Relaxed point defects in Li2Ga2GeS6 (Fdd2)

Each is one defect in a periodic cell, named by the atoms that it adds and removes. Nearby atoms may have rearranged, and its site needn't be the most stable one. Unless it was free, the lattice is the bulk crystal's, which may come from another functional.

Ge in place of one S atom (Ga12Ge7Li12S35, charge -2), relaxed in r2SCAN:
66
Lattice="6.1198 0 -10.2951 6.1198 0 10.2951 6.1198 -11.4314 0" pbc="T T T"
Ge 9.199 -5.693 -10.048
S 11.501 -9.967 -9.834
S 6.93 -1.751 -9.786
Ga 10.637 -8.55 -8.326
Ge 6.071 -0.156 -8.209
Ga 7.819 -3.007 -8.13
S 11.492 -8.779 -6.254
S 6.751 -2.69 -6.171
Li 9.828 -10.423 -5.283
Li 8.269 -0.834 -5.325
S 8.516 -7.417 -4.588
S 9.807 -4.005 -4.603
Li 13.192 -6.901 -3.442
Li 5.021 -4.851 -3.378
Ge 9.191 -5.714 -3.342
Ga 10.844 -2.556 -3.081
Ga 7.479 -8.753 -2.973
S 6.759 -1.579 -2.971
S 11.445 -9.697 -2.862
S 7.345 -5.174 -2.164
S 10.996 -6.199 -2.112
Li 16.438 -10.352 -1.75
Ge 12.21 -11.374 -1.64
Li 2.068 -1.227 -1.646
Ga 7.721 -3.03 -1.473
Ga 10.521 -8.292 -1.279
S 14.603 -7.275 -1.135
S 3.741 -4.01 -1.032
S 9.885 -2.591 -1.03
S 8.345 -8.581 -0.911
S 14.096 -10.796 -0.568
S 4.344 -0.484 -0.326
Li 11.748 -4.005 -0.09
Li 7.164 -6.637 0.056
Ga 13.645 -8.746 0.365
Ga 4.773 -2.593 0.484
S 6.96 -3 0.626
S 11.48 -8.379 0.743
Li 8.687 -1.202 0.95
S 4.925 -6.317 1.385
S 13.539 -5.206 1.522
Li 10.426 -10.29 1.867
S 8.483 -7.397 2.278
S 9.859 -4.103 2.316
S 14.556 -8.714 2.394
S 3.926 -2.754 2.561
S 8.28 -10.893 2.866
S 9.281 -0.773 3.282
Li 13.1 -7.059 3.498
Li 5.115 -4.799 3.485
Ge 9.12 -5.744 3.586
Ge 7.067 -1.693 3.566
Ga 7.604 -8.953 3.767
Ga 10.593 -2.574 3.914
S 11.676 -9.576 4.084
S 10.952 -6.241 4.797
S 7.31 -5.333 4.847
Ge 6.252 -0.013 5.166
Ga 7.732 -3.093 5.519
Ga 10.534 -8.35 5.607
S 8.364 -8.79 5.893
S 9.94 -2.941 6.034
S 4.336 -0.479 6.373
S 14.043 -10.873 6.639
S 6.841 -3.088 7.628
S 11.428 -8.312 7.661

Ge in place of one S atom (Ga12Ge7Li12S35, charge -1, atomic moments summing to 0.6 μB), loosely relaxed in r2SCAN:
66
Lattice="6.1198 0 -10.2951 6.1198 0 10.2951 6.1198 -11.4314 0" pbc="T T T"
Ge 9.212 -5.685 -10.071
S 11.503 -9.978 -9.815
S 6.944 -1.747 -9.754
Ga 10.625 -8.536 -8.324
Ge 6.06 -0.155 -8.21
Ga 7.857 -3.004 -8.108
S 11.472 -8.715 -6.243
S 6.775 -2.742 -6.148
Li 9.846 -10.364 -5.306
Li 8.22 -0.839 -5.301
S 8.476 -7.385 -4.575
S 9.779 -4.012 -4.601
Li 13.149 -6.947 -3.428
Li 5.072 -4.822 -3.351
Ge 9.167 -5.702 -3.307
Ga 10.822 -2.564 -3.114
Ga 7.465 -8.763 -2.997
S 11.433 -9.721 -2.886
S 6.75 -1.627 -2.912
S 10.986 -6.2 -2.114
S 7.351 -5.166 -2.074
Li 16.423 -10.379 -1.756
Ge 12.197 -11.377 -1.637
Li 2.063 -1.172 -1.643
Ga 7.743 -3.02 -1.378
Ga 10.52 -8.304 -1.304
S 14.601 -7.262 -1.151
S 3.766 -3.986 -1.033
S 9.922 -2.57 -1.031
S 8.349 -8.654 -0.941
S 14.085 -10.774 -0.585
S 4.328 -0.469 -0.317
Li 11.771 -4.025 -0.088
Li 7.163 -6.723 0.053
Ga 13.641 -8.726 0.356
Ga 4.774 -2.571 0.494
S 11.475 -8.358 0.721
S 6.971 -2.929 0.74
Li 8.752 -1.154 0.887
S 4.933 -6.324 1.356
S 13.57 -5.189 1.519
Li 10.311 -10.23 1.776
S 8.493 -7.434 2.276
S 9.852 -4.118 2.301
S 14.546 -8.716 2.393
S 3.966 -2.743 2.583
S 8.231 -10.906 2.891
S 9.342 -0.765 3.219
Li 13.113 -7.026 3.491
Li 5.051 -4.849 3.481
Ge 9.139 -5.775 3.567
Ge 7.268 -1.688 3.748
Ga 7.575 -8.951 3.785
Ga 10.644 -2.615 3.874
S 11.61 -9.536 4.02
S 10.946 -6.233 4.816
S 7.298 -5.38 4.82
Ge 12.306 -11.358 5.097
Ga 10.503 -8.34 5.617
Ga 7.801 -3.272 5.585
S 8.344 -8.805 5.905
S 9.973 -2.918 6.006
S 4.327 -0.489 6.312
S 14.014 -10.881 6.54
S 6.84 -3.043 7.612
S 11.417 -8.353 7.658

Ge in place of one Li atom (Ga12Ge7Li11S36, charge +3), loosely relaxed in r2SCAN:
66
Lattice="6.1198 0 -10.2951 6.1198 0 10.2951 6.1198 -11.4314 0" pbc="T T T"
S 6.875 -1.713 -9.781
S 11.702 -9.689 -9.558
Ge 6.291 -0.14 -8.377
Ga 7.874 -3.125 -8.226
Ga 10.493 -8.369 -7.992
S 6.86 -3.21 -6.228
S 11.375 -8.475 -5.966
Li 10.124 -10.545 -5.095
Li 8.286 -1.566 -5.025
S 8.475 -7.327 -4.632
S 9.82 -3.925 -4.518
Li 13.183 -6.69 -3.446
Li 5.336 -4.347 -3.409
Ge 9.12 -5.655 -3.314
Ga 7.358 -8.714 -3.21
S 11.402 -9.758 -2.85
Ga 10.89 -2.602 -2.938
S 6.773 -1.728 -2.856
Li 15.727 -10.132 -2.327
S 10.963 -6.204 -2.114
S 7.358 -5.19 -2.055
Li 2.071 -1.1 -1.734
Ge 6.068 -0.019 -1.624
Ga 10.626 -8.279 -1.281
Ga 7.821 -3.081 -1.268
S 14.613 -7.436 -1.247
S 3.878 -4.028 -1.223
S 8.306 -8.734 -1.031
S 9.985 -2.659 -0.902
S 14.037 -10.855 -0.488
S 4.274 -0.528 -0.391
Ge 3.147 -5.74 -0.101
Li 11.212 -4.644 -0.047
Ga 13.592 -8.768 0.36
Ga 4.778 -2.617 0.406
Ge 6.938 -7.836 0.546
S 11.413 -8.422 0.781
S 6.923 -2.993 0.783
S 5.156 -6.417 1.177
S 13.739 -5.271 1.309
Li 8.265 -1.071 1.532
Li 10.365 -10.545 1.812
S 9.783 -4.058 2.144
S 8.422 -7.635 2.298
S 14.461 -8.726 2.437
S 3.866 -2.589 2.45
S 10.481 -0.544 2.946
S 8.022 -11.034 3.189
Li 13.265 -6.743 3.428
Ge 9.092 -5.644 3.481
Ga 10.838 -2.707 3.726
Li 5.314 -3.985 3.756
S 11.554 -9.744 4.009
Ga 7.376 -9.025 4.023
S 6.823 -1.67 3.993
S 10.911 -6.307 4.551
S 7.325 -5.189 4.733
Ge 6.084 -0.014 5.27
Ga 10.507 -8.342 5.508
Ga 7.826 -3.045 5.557
S 9.994 -2.639 5.799
S 8.345 -8.695 5.988
S 4.271 -0.548 6.448
S 14.003 -10.862 6.514
S 11.371 -8.328 7.585
S 6.949 -3.045 7.615

Ge in place of one Li atom (Ga12Ge7Li11S36, charge +1), relaxed in r2SCAN:
66
Lattice="6.1198 0 -10.2951 6.1198 0 10.2951 6.1198 -11.4314 0" pbc="T T T"
Ge 9.133 -5.685 -10.152
S 6.824 -1.531 -9.817
Ge 12.311 -11.346 -8.463
Ga 7.766 -2.991 -8.265
Ga 10.453 -8.261 -8.004
S 6.903 -2.976 -6.196
S 11.432 -8.412 -6.005
Li 10.213 -10.439 -5.169
Li 8.214 -1.166 -5.116
S 8.489 -7.377 -4.651
S 9.851 -4.008 -4.58
Li 5.152 -4.52 -3.455
Li 13.264 -6.69 -3.443
Ge 9.189 -5.727 -3.354
Ga 7.502 -8.809 -3.158
Ga 10.884 -2.645 -3.017
S 11.608 -9.817 -2.919
S 6.846 -1.757 -2.868
S 11.004 -6.288 -2.136
S 7.406 -5.244 -2.098
Li 16.186 -10.26 -1.857
Li 2.119 -1.092 -1.78
Ge 6.168 -0.054 -1.625
Ga 10.663 -8.414 -1.368
Ga 7.843 -3.13 -1.284
S 3.775 -4.07 -1.163
S 8.464 -8.947 -1.077
S 14.656 -7.408 -1.111
S 10.014 -2.739 -0.959
S 14.098 -10.917 -0.403
S 4.345 -0.551 -0.425
Li 11.198 -4.719 -0.066
Ge 6.996 -7.356 0.113
Ga 13.632 -8.809 0.413
Ga 4.763 -2.664 0.377
S 5.508 -9.509 0.672
S 11.44 -8.477 0.72
S 6.924 -3.047 0.754
S 13.395 -5.104 1.253
S 4.678 -6.119 1.588
Li 10.262 -10.491 1.73
Li 8.184 -1.119 1.657
S 9.853 -4.008 2.207
S 8.522 -7.472 2.277
S 3.809 -2.603 2.405
S 14.426 -8.752 2.511
S 10.444 -0.463 2.956
S 7.976 -10.883 3.091
Li 13.192 -6.719 3.338
Ge 9.155 -5.657 3.491
Li 5.063 -4.422 3.512
Ga 10.858 -2.6 3.76
Ga 7.468 -8.805 3.909
S 6.763 -1.688 3.94
S 11.509 -9.751 3.984
S 10.979 -6.222 4.682
S 7.347 -5.17 4.707
Ge 6.089 -0.014 5.221
Ga 10.556 -8.316 5.525
Ga 7.8 -3.043 5.499
S 9.971 -2.641 5.818
S 8.393 -8.654 5.938
S 14.055 -10.924 6.397
S 4.302 -0.533 6.477
S 11.481 -8.393 7.587
S 6.944 -3.029 7.57

Ge in place of one Li atom (Ga12Ge7Li11S36, charge +2, atomic moments summing to 0.7 μB), relaxed in r2SCAN:
66
Lattice="6.1198 0 -10.2951 6.1198 0 10.2951 6.1198 -11.4314 0" pbc="T T T"
Ge 9.185 -5.716 -10.234
S 6.845 -1.578 -9.81
Ge 12.365 -11.403 -8.438
Ga 7.776 -3.047 -8.262
Ga 10.476 -8.296 -7.987
S 6.861 -3.087 -6.218
S 11.405 -8.436 -5.969
Li 10.184 -10.524 -5.148
Li 8.268 -1.449 -5.048
S 8.466 -7.366 -4.629
S 9.794 -3.98 -4.498
Li 13.264 -6.698 -3.408
Li 5.248 -4.396 -3.376
Ge 9.154 -5.734 -3.298
Ga 7.446 -8.805 -3.169
S 11.536 -9.852 -2.914
Ga 10.878 -2.644 -2.938
S 6.816 -1.823 -2.825
Li 15.782 -10.114 -2.275
S 10.99 -6.299 -2.121
S 7.387 -5.291 -1.989
Li 2.085 -1.104 -1.749
Ge 6.124 -0.085 -1.621
Ga 10.653 -8.418 -1.351
S 14.637 -7.428 -1.161
S 3.809 -4.059 -1.183
Ga 7.84 -3.16 -1.218
S 8.418 -8.933 -1.06
S 10.006 -2.745 -0.885
S 14.087 -10.906 -0.474
S 4.315 -0.556 -0.397
Li 11.221 -4.74 -0.03
Ge 6.989 -7.506 0.285
Ga 13.621 -8.815 0.39
Ga 4.757 -2.663 0.401
S 5.574 -9.519 0.711
S 11.43 -8.49 0.733
S 6.91 -3.033 0.812
S 13.491 -5.171 1.254
S 4.839 -6.205 1.434
Li 8.295 -1.103 1.522
Li 10.307 -10.514 1.786
S 9.817 -4.04 2.184
S 8.468 -7.533 2.285
S 3.802 -2.62 2.428
S 14.443 -8.746 2.481
S 10.46 -0.483 2.926
S 8 -10.947 3.145
Li 13.231 -6.717 3.368
Ge 9.134 -5.666 3.493
Li 5.256 -4.119 3.678
Ga 10.831 -2.633 3.738
S 11.527 -9.774 3.998
Ga 7.426 -8.899 3.962
S 6.759 -1.725 3.984
S 10.968 -6.254 4.626
S 7.357 -5.193 4.748
Ge 6.063 -0.044 5.251
Ga 10.564 -8.32 5.511
Ga 7.811 -3.056 5.553
S 9.977 -2.614 5.81
S 8.396 -8.668 5.963
S 14.023 -10.935 6.444
S 4.268 -0.571 6.476
S 11.441 -8.382 7.589
S 6.939 -3.061 7.616

Ge in place of one Ga atom (Ga11Ge7Li12S36, charge -1), relaxed in r2SCAN:
66
Lattice="6.1198 0 -10.2951 6.1198 0 10.2951 6.1198 -11.4314 0" pbc="T T T"
Ge 9.111 -5.731 -10.1
S 11.526 -9.697 -9.673
S 6.756 -1.62 -9.678
Ge 12.288 -11.334 -8.395
Ga 10.569 -8.339 -8.079
Ga 7.776 -3.017 -8.146
S 4.397 -0.334 -7.062
S 11.506 -8.398 -6.035
S 7.05 -2.872 -6.018
Li 8.209 -0.841 -5.122
Li 10.162 -10.196 -5.048
S 8.49 -7.482 -4.622
S 9.94 -4.168 -4.644
Li 5.117 -4.799 -3.663
Li 13.11 -7.013 -3.457
Ge 9.189 -5.804 -3.358
Ga 10.88 -2.772 -3.058
Ga 7.462 -8.819 -3.038
S 6.854 -1.631 -2.91
S 11.548 -9.759 -2.825
S 7.31 -5.184 -2.276
S 10.963 -6.321 -2.077
Li 16.079 -10.191 -1.911
Li 2.066 -1.222 -1.742
Ge 6.15 -0.017 -1.581
Ga 7.793 -3.107 -1.399
Ga 10.497 -8.424 -1.253
S 14.556 -7.42 -1.08
S 3.709 -4.114 -1.14
S 8.307 -8.728 -0.977
S 9.969 -2.864 -1.018
S 14.1 -10.965 -0.365
S 4.308 -0.591 -0.427
Li 7.009 -6.592 -0.108
Li 10.591 -5.02 0.205
Ga 4.735 -2.711 0.369
Ga 13.624 -8.872 0.462
S 6.913 -3.082 0.664
S 11.43 -8.606 0.78
S 8.904 -6.501 1.314
S 4.839 -6.227 1.384
S 13.434 -5.154 1.407
Li 10.211 -10.582 1.74
Li 8.433 -1.446 1.823
S 10.008 -3.576 2.404
S 3.86 -2.679 2.43
S 14.501 -8.721 2.521
S 7.987 -10.833 3.078
Ge 9.211 -5.499 3.187
Li 13.199 -6.806 3.396
Li 5.146 -4.606 3.405
Ge 7.668 -8.497 3.749
S 11.539 -9.819 3.999
S 6.85 -1.723 3.987
Ga 11.004 -2.413 4.063
S 10.913 -6.297 4.523
S 7.436 -5.219 4.569
Ge 6.126 -0.058 5.263
Ga 10.486 -8.367 5.486
Ga 7.852 -3.148 5.512
S 8.37 -8.903 5.978
S 9.995 -2.719 6.035
S 14.029 -10.955 6.518
S 4.332 -0.625 6.491
S 11.416 -8.355 7.536
S 6.933 -3.139 7.562

Ge in place of one Ga atom (Ga31Ge17Li32S96, charge +1), relaxed in r2SCAN:
176
Lattice="0 11.4314 -10.2951 12.2397 11.4314 3.4317 12.2397 -11.4314 -3.4317" pbc="T T T"
S 11.549 1.683 -13.184
Ge 12.19 -0.007 -11.913
Ga 10.526 3.076 -11.666
S 15.986 7.346 -11.465
S 14.602 3.986 -11.406
S 8.377 2.701 -11.261
S 10.407 -0.532 -10.675
S 14.027 0.565 -10.661
Li 7.116 4.651 -10.28
Li 11.241 6.819 -10.298
Ge 15.306 5.721 -10.137
Ge 13.6 2.643 -9.894
Ga 4.76 8.772 -9.91
Ga 16.996 8.766 -9.913
S 12.935 9.746 -9.743
S 11.537 13.096 -9.744
S 13.045 -3.007 -9.568
S 11.455 2.995 -9.572
S 6.934 8.415 -9.558
S 19.167 8.4 -9.567
S 4.864 5.18 -8.968
S 17.126 5.166 -8.954
S 13.478 6.233 -8.953
Li 20.389 10.35 -8.581
Li 8.186 10.357 -8.584
Li 4.156 12.439 -8.62
Li 16.291 12.491 -8.577
Li 14.351 -1.202 -8.484
Li 10.163 0.976 -8.493
Ge 12.233 11.424 -8.472
Ga 16.707 3.035 -8.212
Ga 1.699 8.356 -8.186
Ga 13.933 8.377 -8.182
Ga 10.536 14.485 -8.185
S 8.522 4.017 -8.033
S 9.889 7.381 -8.033
S 22.108 7.386 -8.031
S 14.597 15.464 -8.026
S 15.999 18.818 -8.033
S 14.47 2.747 -7.877
S 16.114 8.694 -7.857
S 9.989 -2.705 -7.848
S 3.868 8.74 -7.848
S 8.357 14.136 -7.845
S 10.423 10.885 -7.251
S 14.046 11.954 -7.253
S 16.555 -0.542 -7.233
S 7.919 0.518 -7.244
Li 11.229 -4.653 -6.88
Li 5.118 6.785 -6.87
Li 7.152 16.096 -6.875
Li 11.228 18.19 -6.87
Li 13.233 4.763 -6.766
Ge 9.189 5.709 -6.762
Ge 21.407 5.712 -6.756
Li 17.373 6.787 -6.841
Ge 15.298 17.142 -6.764
Ga 7.486 2.643 -6.473
Ga 19.715 2.642 -6.469
Ga 10.88 8.77 -6.467
Ga 23.106 8.761 -6.472
Ga 13.595 14.075 -6.467
S 12.932 -1.689 -6.306
S 11.545 1.67 -6.314
S 6.814 9.739 -6.313
S 19.052 9.748 -6.316
S 5.409 13.069 -6.331
S 17.666 13.103 -6.316
S 12.96 21.219 -6.304
S 5.313 3.009 -6.135
S 17.518 2.96 -6.137
S 13.057 8.407 -6.125
S 11.418 14.43 -6.126
S 13.474 -5.174 -5.572
S 7.369 6.237 -5.553
S 10.987 5.182 -5.517
S 23.225 5.178 -5.546
S 19.601 6.245 -5.529
S 13.48 17.684 -5.546
Li 4.06 1.064 -5.159
Li 8.169 -1.073 -5.139
Li 16.334 1.006 -5.094
Li 14.29 10.362 -5.139
Li 10.188 12.484 -5.148
Ge 12.243 -0.006 -5.041
Ge 6.123 11.406 -5.037
Ge 18.35 11.424 -5.046
Ga 13.94 -3.074 -4.751
Ga 7.821 8.351 -4.756
Ga 20.049 8.367 -4.752
Ga 16.66 14.488 -4.758
Ga 10.539 3.057 -4.748
S 9.883 -4.045 -4.598
S 2.361 4.037 -4.609
S 14.598 4.036 -4.598
S 3.759 7.397 -4.6
S 16 7.385 -4.599
S 8.46 15.471 -4.594
S 16.116 -2.72 -4.404
S 8.365 2.698 -4.413
S 20.593 2.712 -4.411
S 9.994 8.714 -4.412
S 14.485 14.13 -4.413
S 10.43 -0.536 -3.826
S 14.056 0.53 -3.825
S 16.54 10.891 -3.826
S 7.933 11.959 -3.828
Li 13.13 -6.789 -3.587
Li 17.379 -4.663 -3.448
Li 7.121 4.644 -3.438
Li 19.368 4.659 -3.417
Li 11.237 6.782 -3.412
Li 13.231 16.068 -3.443
Ge 9.173 -5.709 -3.327
Ge 3.058 5.712 -3.341
Ge 15.302 5.714 -3.327
Ga 1.359 2.648 -3.053
Ga 10.88 -2.651 -3.038
Ga 13.598 2.647 -3.034
Ga 4.769 8.761 -3.027
Ga 16.997 8.774 -3.039
S 6.817 -1.678 -2.883
S 19.067 -1.679 -2.881
S 5.417 1.671 -2.889
S 17.67 1.669 -2.871
S 12.933 9.749 -2.878
S 11.534 13.102 -2.878
S 13.054 -3.015 -2.695
S 11.423 2.996 -2.692
S 23.662 3.006 -2.697
S 6.943 8.409 -2.695
S 19.173 8.416 -2.694
S 11.003 -6.242 -2.106
S 7.369 -5.184 -2.1
S 4.869 5.18 -2.12
S 17.114 5.172 -2.109
S 13.49 6.241 -2.105
Li 14.287 -1.062 -1.715
Li 10.176 1.057 -1.71
Li 22.399 1.062 -1.741
Li 8.191 10.353 -1.717
Ge 6.12 -0.001 -1.617
Ge 18.362 -0.011 -1.607
Ge 12.235 11.425 -1.61
Ga 7.817 -3.058 -1.321
Ga 20.068 -3.067 -1.323
Ga 4.418 3.061 -1.336
Ga 16.66 3.057 -1.318
Ga 13.939 8.362 -1.321
Ga 10.533 14.492 -1.325
S 8.477 4.041 -1.169
S 9.884 7.39 -1.16
S 20.731 4.029 -1.149
S 9.992 -2.699 -0.982
S 2.239 2.719 -0.99
S 14.485 2.699 -0.978
S 16.115 8.718 -0.982
S 16.542 -0.552 -0.397
S 4.303 -0.542 -0.405
S 7.924 0.536 -0.389
S 20.173 0.525 -0.38
S 10.425 10.892 -0.388
S 14.054 11.964 -0.4
Li 13.239 4.643 0.003
Li 17.356 6.776 -0.004
Ge 9.182 5.712 0.103
Ga 19.716 2.642 0.4
Ga 7.479 2.658 0.39
Ga 10.885 8.775 0.4
S 5.296 3.004 0.727
S 17.544 3.003 0.744
S 13.059 8.416 0.74
S 10.991 5.17 1.323
S 7.37 6.249 1.323
Li 14.311 10.364 1.686
S 10.002 8.718 2.46

One Li vacancy (Ga32Ge16Li31S96, charge -1), relaxed in r2SCAN:
175
Lattice="0 11.4314 -10.2951 12.2397 11.4314 3.4317 12.2397 -11.4314 -3.4317" pbc="T T T"
S 11.537 1.672 -13.181
Ge 12.222 0.014 -11.907
Ga 10.563 3.103 -11.636
S 15.999 7.371 -11.454
S 14.622 4.012 -11.437
S 8.377 2.704 -11.275
S 10.414 -0.542 -10.678
S 14.035 0.526 -10.679
Li 7.131 4.654 -10.315
Li 11.244 6.767 -10.337
Ge 15.304 5.678 -10.19
Ga 13.617 2.664 -9.893
Ga 4.763 8.794 -9.912
Ga 16.996 8.757 -9.911
S 11.541 13.105 -9.751
S 12.949 9.76 -9.749
S 13.062 -3.017 -9.563
S 11.431 2.998 -9.563
S 6.936 8.433 -9.555
S 19.18 8.43 -9.567
S 4.876 5.182 -8.986
S 13.491 6.246 -8.966
S 17.12 5.184 -8.941
Li 14.299 -1.069 -8.583
Li 10.183 1.073 -8.592
Li 8.178 10.378 -8.59
Li 20.422 10.373 -8.582
Li 16.301 12.486 -8.584
Li 3.99 12.58 -8.621
Ge 12.244 11.431 -8.48
Ga 16.656 3.063 -8.182
Ga 1.695 8.382 -8.193
Ga 13.947 8.356 -8.195
Ga 10.535 14.496 -8.196
S 8.48 4.052 -8.037
S 9.888 7.389 -8.04
S 22.121 7.39 -8.027
S 14.595 15.485 -8.035
S 15.993 18.833 -8.035
S 3.876 8.718 -7.858
S 8.359 14.15 -7.858
S 10.003 -2.723 -7.84
S 14.488 2.688 -7.817
S 16.121 8.727 -7.845
S 16.547 -0.538 -7.256
S 7.935 0.54 -7.256
S 10.429 10.898 -7.262
S 14.053 11.975 -7.257
Li 13.238 4.641 -6.88
Li 5.129 6.784 -6.881
Li 17.361 6.783 -6.862
Li 7.1 16.082 -6.871
Li 11.24 18.215 -6.863
Li 11.258 -4.663 -6.836
Ge 9.184 5.723 -6.764
Ge 21.422 5.714 -6.758
Ge 15.299 17.161 -6.765
Ga 7.481 2.663 -6.481
Ga 19.72 2.654 -6.475
Ga 10.883 8.776 -6.48
Ga 23.127 8.779 -6.466
Ga 13.596 14.096 -6.479
S 12.945 -1.655 -6.321
S 11.537 1.681 -6.317
S 6.824 9.767 -6.321
S 19.062 9.76 -6.313
S 5.407 13.107 -6.32
S 17.66 13.102 -6.32
S 12.929 21.196 -6.315
S 5.302 3.008 -6.142
S 17.546 2.997 -6.122
S 13.06 8.434 -6.135
S 11.418 14.441 -6.137
S 13.476 -5.169 -5.601
S 10.999 5.186 -5.545
S 23.231 5.182 -5.541
S 7.37 6.256 -5.546
S 19.605 6.252 -5.54
S 13.488 17.685 -5.538
Li 16.295 1.059 -5.155
Li 14.298 10.373 -5.15
Li 10.173 12.497 -5.158
Li 8.187 -1.067 -5.147
Li 4.051 1.077 -5.139
Ge 12.24 0.002 -5.048
Ge 6.11 11.437 -5.05
Ge 18.362 11.434 -5.042
Ga 13.928 -3.101 -4.774
Ga 10.542 3.068 -4.762
Ga 7.819 8.377 -4.762
Ga 20.068 8.369 -4.756
Ga 16.659 14.497 -4.767
S 9.847 -4.022 -4.579
S 2.349 4.032 -4.603
S 14.596 4.058 -4.6
S 3.797 7.393 -4.634
S 15.998 7.394 -4.602
S 8.475 15.477 -4.602
S 16.112 -2.726 -4.43
S 8.363 2.728 -4.422
S 20.602 2.714 -4.421
S 9.999 8.722 -4.423
S 14.48 14.15 -4.424
S 10.426 -0.525 -3.827
S 14.054 0.55 -3.829
S 16.546 10.904 -3.823
S 7.931 11.969 -3.836
Li 17.286 -4.717 -3.448
Li 7.099 4.657 -3.437
Li 19.372 4.656 -3.424
Ge 3.033 5.736 -3.357
Li 11.242 6.783 -3.439
Li 13.245 16.088 -3.416
Ge 9.175 -5.705 -3.292
Ge 15.298 5.725 -3.326
Ga 4.76 8.764 -3.051
Ga 10.883 -2.653 -3.039
Ga 1.365 2.68 -2.989
Ga 13.6 2.661 -3.046
Ga 16.999 8.782 -3.045
S 6.827 -1.674 -2.884
S 19.056 -1.666 -2.883
S 5.456 1.672 -2.908
S 17.651 1.671 -2.88
S 12.934 9.758 -2.892
S 11.522 13.102 -2.902
S 13.06 -2.971 -2.711
S 11.423 3.014 -2.701
S 23.651 3.003 -2.704
S 6.945 8.434 -2.704
S 19.174 8.432 -2.704
S 10.962 -6.215 -2.089
S 7.328 -5.166 -2.107
S 4.854 5.172 -2.148
S 17.112 5.188 -2.109
S 13.485 6.26 -2.104
Li 14.305 -1.058 -1.731
Li 10.183 1.062 -1.726
Li 22.427 1.071 -1.712
Li 8.175 10.377 -1.721
Ge 6.125 0.008 -1.624
Ge 18.359 0.002 -1.605
Ge 12.239 11.443 -1.623
Ga 4.39 3.052 -1.358
Ga 7.82 -3.064 -1.321
Ga 20.053 -3.063 -1.333
Ga 16.663 3.066 -1.324
Ga 13.936 8.386 -1.328
Ga 10.548 14.49 -1.322
S 8.492 4.053 -1.179
S 20.704 4.06 -1.151
S 9.889 7.394 -1.172
S 9.993 -2.692 -0.976
S 2.261 2.661 -0.966
S 14.482 2.722 -0.986
S 16.117 8.724 -0.988
S 4.312 -0.525 -0.4
S 16.545 -0.543 -0.39
S 7.94 0.544 -0.401
S 20.173 0.538 -0.393
S 10.421 10.903 -0.401
S 14.035 11.987 -0.409
Li 13.233 4.657 -0.004
Li 17.355 6.787 -0.001
Ge 9.174 5.726 0.098
Ga 7.474 2.662 0.373
Ga 19.731 2.662 0.399
Ga 10.88 8.791 0.387
S 5.311 3.035 0.701
S 17.542 2.994 0.734
S 13.059 8.452 0.732
S 10.988 5.185 1.321
S 7.355 6.253 1.31
Li 14.279 10.436 1.722
S 9.992 8.717 2.442
